Relaxed structures: P-6m2 ZrTe(10-11) on R3m GeTe(11-20)

4 cells of ZrTe(10-11) on 3 of GeTe(11-20), with [1-210] along [1-102]; the film is strained by +2.4% and −1.1% in the plane and +0.0% along its normal. The learned potential PET-MAD placed the film on the substrate, for up to three pairs of terminations. DFT then relaxed up to 6 Å on each side of the interface, with the rest of the substrate held and the rest of the film rigid, and the same atoms of each slab alone.

The interface (33 Ge, 53 Te and 20 Zr atoms), relaxed in r2SCAN+rVV10:
106
Lattice="4.6005 6.0019 0 -8.358 6.0019 0 0 0 48" pbc="T T F"
Te -0.215 2.761 7.076
Te -4.253 8.762 7.076
Te 0.066 8.762 7.076
Ge -4.338 6.07 7.346
Ge -0.019 6.07 7.346
Ge 4.301 6.07 7.346
Ge -2.24 2.937 8.957
Ge 2.08 2.937 8.957
Ge -1.959 8.939 8.957
Te -6.555 5.783 9.15
Te -2.236 5.783 9.15
Te 2.084 5.783 9.15
Te -0.178 2.795 11.343
Te -4.216 8.796 11.343
Te 0.103 8.796 11.343
Ge -0.087 0.078 11.422
Ge -4.125 6.08 11.422
Ge 0.194 6.08 11.422
Ge -2.038 2.988 13.407
Ge 2.281 2.988 13.407
Te -6.506 5.795 13.407
Te -2.186 5.795 13.407
Te 2.133 5.795 13.407
Ge -1.757 8.99 13.407
Te -0.167 2.794 15.495
Ge -4.057 5.989 15.495
Ge 0.262 5.989 15.495
Ge 4.582 5.989 15.495
Te -4.206 8.796 15.495
Te 0.114 8.796 15.495
Ge -2.038 2.988 17.583
Ge 2.281 2.988 17.583
Te -6.506 5.795 17.583
Te -2.186 5.795 17.583
Te 2.133 5.795 17.583
Ge -1.757 8.99 17.583
Te -0.167 2.794 19.672
Ge -4.057 5.989 19.672
Ge 0.262 5.989 19.672
Ge 4.582 5.989 19.672
Te -4.206 8.796 19.672
Te 0.114 8.796 19.672
Ge -2.038 2.988 21.76
Ge 2.281 2.988 21.76
Te -6.506 5.795 21.76
Te -2.186 5.795 21.76
Te 2.133 5.795 21.76
Ge -1.757 8.99 21.76
Ge 4.447 6.002 23.82
Te -4.144 8.785 23.8
Te -0.269 2.812 23.902
Ge -3.975 5.975 23.931
Ge 0.16 5.992 23.915
Te 0.181 8.807 23.866
Ge 2.13 2.926 25.685
Te -6.548 5.798 25.782
Ge -1.705 9.052 25.82
Te 2.219 5.742 25.909
Te -2.03 5.831 26.076
Ge -2.001 3 26.254
Te -4.536 8.691 27.858
Te 0.135 2.416 28.101
Te -4.639 3.362 28.099
Ge -3.142 11.107 28.094
Ge 2.488 5.457 28.585
Ge -2.729 6.731 28.61
Zr 1.963 3.409 30.208
Zr -0.295 0.493 30.275
Zr -3.454 4.841 30.37
Zr -1.026 7.948 30.382
Te -0.414 5.092 30.68
Te -5.707 6.565 30.7
Te -2.676 2.058 30.8
Te -3.365 9.619 30.858
Zr -0.969 3.185 32.844
Zr 1.307 6.146 32.849
Zr -4.011 7.65 32.849
Zr -6.256 4.705 32.869
Te 1.982 3.339 33.226
Te -0.322 0.358 33.261
Te -3.328 4.848 33.29
Te -1.045 7.85 33.288
Zr -3.894 2.909 35.356
Zr -1.594 5.909 35.356
Zr -6.923 7.41 35.356
Zr -4.623 10.411 35.356
Te -0.95 3.106 35.771
Te -6.279 4.606 35.771
Te 1.351 6.107 35.771
Te -3.978 7.607 35.771
Zr -1.508 1.174 37.937
Zr 0.792 4.175 37.937
Zr -4.537 5.676 37.937
Zr -2.237 8.677 37.937
Te -3.884 2.854 38.247
Te -1.584 5.856 38.247
Te -6.913 7.356 38.247
Te -4.613 10.357 38.247
Zr -1.936 3.769 40.166
Zr -7.265 5.269 40.166
Zr 0.364 6.77 40.166
Zr -4.965 8.27 40.166
Te -1.418 1.027 40.911
Te 0.883 4.028 40.911
Te -4.446 5.528 40.911
Te -2.146 8.529 40.911

The strained slab of P-6m2 ZrTe(10-11) alone (20 Te and 20 Zr atoms), relaxed in r2SCAN+rVV10:
40
Lattice="4.6005 6.0019 0 -8.358 6.0019 0 0 0 24" pbc="T T F"
Te -2.992 2.339 6.772
Te -0.692 5.34 6.772
Te -6.021 6.841 6.772
Te -3.721 9.842 6.772
Zr -0.627 0.685 6.958
Zr 1.672 3.685 6.958
Zr -3.657 5.185 6.958
Zr -1.356 8.187 6.958
Zr -0.975 3.231 9.012
Zr -6.304 4.731 9.011
Zr 1.325 6.232 9.012
Zr -4.004 7.732 9.012
Te -0.317 0.392 9.669
Te 1.983 3.393 9.669
Te -3.346 4.893 9.669
Te -1.046 7.894 9.669
Zr -3.892 2.947 11.684
Zr -1.591 5.948 11.684
Zr -6.92 7.449 11.684
Zr -4.62 10.45 11.684
Te -0.947 3.145 12.099
Te -6.276 4.645 12.099
Te 1.353 6.146 12.099
Te -3.976 7.646 12.099
Zr -1.505 1.213 14.265
Zr 0.795 4.214 14.265
Zr -4.534 5.715 14.265
Zr -2.234 8.715 14.265
Te -3.882 2.893 14.575
Te -1.581 5.894 14.575
Te -6.91 7.395 14.575
Te -4.61 10.396 14.575
Zr -1.933 3.807 16.494
Zr -7.262 5.308 16.494
Zr 0.367 6.808 16.494
Zr -4.962 8.309 16.494
Te -1.415 1.065 17.239
Te 0.885 4.066 17.239
Te -4.444 5.567 17.239
Te -2.144 8.568 17.239
